Relaxed structures from a DFT study of a free-standing (-101) film of 8 cation layers cut from monoclinic (P21/c) ZrO2; with 5 H2O taken up on each face per 35 Å² cell

They can include metastable forms, forms that only their symmetry keeps from distorting, and reference structures, such as a clean host or a free molecule. Many lattices were held, and may come from another functional. Learned potentials proposed many of the starting structures, and made any amorphous part.

A film (20 H, 42 O and 16 Zr atoms), relaxed in r2SCAN+rVV10:
78
Lattice="5.2336 0 0 0 6.7597 0 0 0 36" pbc="T T F"
H 0.515 4.847 6.988
H 3.049 5.123 7.047
O 1.422 4.636 7.269
O 3.994 5.204 7.302
H 1.386 3.729 7.676
H 4.023 5.822 8.047
H 3.987 3.765 8.449
H 1.347 1.625 8.61
O 1.382 2.552 8.864
H 1.747 5.011 9.049
H 5.053 2.841 9.175
O 4.107 3.173 9.22
O 1.949 4.895 9.997
H 5.03 5.183 9.969
O 4.611 6.062 9.962
H 0.113 6.712 10.194
Zr 2.411 2.798 10.739
O 1.322 0.825 10.913
O 3.77 1.362 11.327
Zr 2.816 6.233 11.416
O 3.492 4.223 11.896
O 0.889 3.107 12.082
Zr 0.201 1.153 12.719
O 1.29 5.891 12.89
O 4 6.36 13.201
Zr 4.998 4.379 13.29
O 4.388 2.449 13.949
O 1.763 1.327 14.091
Zr 2.38 6.131 14.777
O 1.332 4.149 14.897
O 3.862 4.618 15.149
Zr 2.814 2.638 15.277
O 3.439 0.677 15.953
O 0.821 6.34 16.088
Zr 0.195 4.373 16.742
O 1.247 2.39 16.878
O 3.947 2.866 17.133
Zr 4.997 0.886 17.28
O 4.372 5.679 17.936
O 1.755 4.585 18.068
Zr 2.381 2.617 18.722
O 1.331 0.638 18.869
O 3.864 1.114 19.124
Zr 2.811 5.892 19.262
O 3.438 3.923 19.914
O 0.821 2.827 20.048
Zr 0.198 0.868 20.725
O 1.245 5.647 20.854
O 3.949 6.115 21.104
Zr 4.996 4.133 21.224
O 4.382 2.178 21.913
O 1.772 1.057 22.053
Zr 2.382 5.888 22.713
O 1.383 3.906 22.801
O 3.906 4.374 23.112
Zr 2.818 2.355 23.283
O 3.507 0.399 23.918
O 0.875 6.042 24.106
Zr 0.199 4.031 24.585
O 1.154 2.144 24.676
O 3.94 2.679 25.088
Zr 5.027 0.708 25.264
H 2.727 3.548 25.809
O 1.996 4.203 26.039
H 2.424 5.078 26.03
O 4.563 5.369 26.005
O 1.483 0.338 26.788
H 2.431 0.664 26.83
H 4.364 5.252 26.952
O 3.991 0.951 27.136
H 3.959 1.877 27.394
H 1.364 6.499 27.553
H 1.404 4.44 27.95
H 3.999 6.534 28.325
O 1.375 5.057 28.697
O 4.036 5.627 28.732
H 0.43 5.137 28.953
H 3.129 5.414 29.012

A film (20 H, 42 O and 16 Zr atoms), relaxed in r2SCAN+rVV10:
78
Lattice="5.2336 0 0 0 6.7597 0 0 0 36.2" pbc="T T F"
H 3.575 6.447 6.987
O 4.396 6.059 7.312
H 0.766 6.56 7.508
O 1.652 -0.001 7.904
H 1.838 2.978 8.245
H 4.244 5.987 8.281
H 1.525 1.431 8.533
H 1.781 6.067 8.587
O 1.442 2.381 8.893
H 4.833 2.856 9.256
O 3.995 3.348 9.311
H 4.246 4.29 9.471
O 4.403 5.899 10.018
O 1.828 4.849 10.09
H 5.012 6.655 10.071
H 0.867 4.999 10.173
Zr 2.428 2.771 10.945
O 1.393 0.849 11.057
O 3.84 1.362 11.408
Zr 2.859 6.212 11.487
O 3.462 4.169 12.053
O 0.866 3.094 12.188
Zr 0.218 1.11 12.82
O 1.28 5.866 12.995
O 3.994 6.338 13.287
Zr 5.011 4.365 13.413
O 4.417 2.417 14.072
O 1.793 1.312 14.178
Zr 2.387 6.113 14.87
O 1.347 4.128 14.998
O 3.873 4.603 15.254
Zr 2.833 2.614 15.379
O 3.441 0.652 16.063
O 0.821 6.324 16.173
Zr 0.21 4.354 16.843
O 1.261 2.373 16.978
O 3.963 2.848 17.234
Zr 5.012 0.87 17.377
O 4.399 5.66 18.047
O 1.782 4.573 18.153
Zr 2.394 2.604 18.822
O 1.346 0.626 18.964
O 3.877 1.1 19.221
Zr 2.826 5.88 19.355
O 3.437 3.909 20.026
O 0.821 2.821 20.134
Zr 0.214 0.86 20.82
O 1.254 5.631 20.945
O 3.961 6.106 21.201
Zr 5.001 4.121 21.329
O 4.409 2.162 22.023
O 1.798 1.058 22.127
Zr 2.391 5.87 22.786
O 1.375 3.896 22.912
O 3.893 4.368 23.204
Zr 2.831 2.364 23.379
O 3.48 0.38 24.011
O 0.84 6.066 24.144
Zr 0.239 4.021 24.711
O 1.222 2.113 24.792
O 4.007 2.625 25.141
Zr 5.042 0.703 25.253
H 3.481 5.236 26.026
H 2.392 3.581 26.128
O 4.442 5.385 26.109
O 1.783 4.337 26.18
H 1.626 5.946 26.727
O 1.375 0.128 26.888
H 2.213 0.62 26.943
O 4.055 1.094 27.305
H 4.398 4.168 27.609
H 4.139 2.045 27.664
H 1.627 4.254 27.918
H 4.45 0.498 27.954
O 4.27 3.477 28.292
H 3.385 3.678 28.69
O 1.78 4.184 28.887
H 0.96 3.795 29.213

A film (20 H, 42 O and 16 Zr atoms), relaxed in r2SCAN+rVV10:
78
Lattice="5.2336 0 0 0 6.7597 0 0 0 37.1" pbc="T T F"
O 2.38 3.875 6.978
H 2.153 4.818 7.017
H 3.213 3.817 7.473
H 1.66 2.962 8.116
O 2.112 6.584 8.088
H 3.067 6.638 8.251
H 1.529 1.43 8.586
H 1.861 5.922 8.783
O 1.386 2.366 8.878
H 4.855 2.932 9.242
O 4.012 3.428 9.249
H 4.246 4.387 9.439
O 4.312 5.924 9.916
H 4.935 6.666 9.902
O 1.745 4.85 10.127
H 0.789 4.999 10.24
Zr 2.412 2.789 10.902
O 1.394 0.868 11.049
O 3.843 1.387 11.364
Zr 2.86 6.237 11.468
O 3.488 4.193 11.987
O 0.887 3.104 12.188
Zr 0.213 1.127 12.792
O 1.272 5.875 12.978
O 3.982 6.357 13.262
Zr 4.999 4.377 13.39
O 4.388 2.435 14.032
O 1.765 1.319 14.175
Zr 2.37 6.123 14.854
O 1.331 4.137 14.985
O 3.861 4.615 15.229
Zr 2.82 2.624 15.359
O 3.439 0.665 16.034
O 0.819 6.329 16.171
Zr 0.194 4.362 16.829
O 1.246 2.379 16.964
O 3.946 2.857 17.216
Zr 4.995 0.876 17.363
O 4.37 5.669 18.021
O 1.752 4.576 18.152
Zr 2.378 2.607 18.805
O 1.328 0.628 18.954
O 3.861 1.105 19.206
Zr 2.808 5.884 19.346
O 3.433 3.915 19.999
O 0.818 2.819 20.131
Zr 0.194 0.861 20.81
O 1.241 5.637 20.938
O 3.945 6.108 21.188
Zr 4.991 4.123 21.309
O 4.377 2.17 21.998
O 1.766 1.049 22.136
Zr 2.375 5.876 22.792
O 1.37 3.898 22.891
O 3.893 4.367 23.19
Zr 2.808 2.357 23.367
O 3.497 0.396 23.996
O 0.864 6.035 24.181
Zr 0.185 4.014 24.679
O 1.154 2.127 24.76
O 3.93 2.672 25.166
Zr 5.022 0.691 25.308
H 2.676 3.694 25.971
O 4.541 5.375 26.07
O 1.857 4.196 26.211
H 2.077 5.134 26.38
O 1.573 0.158 26.83
H 2.472 0.587 26.838
H 4.34 5.224 27.006
O 4.08 0.984 27.227
H 3.954 1.926 27.377
H 1.354 0.018 27.773
H 3.959 6.613 28.333
O 3.976 5.748 28.849
H 3.086 5.653 29.221
H 0.3 5.922 29.462
O 1.239 6.225 29.551
H 1.195 0.237 30.122
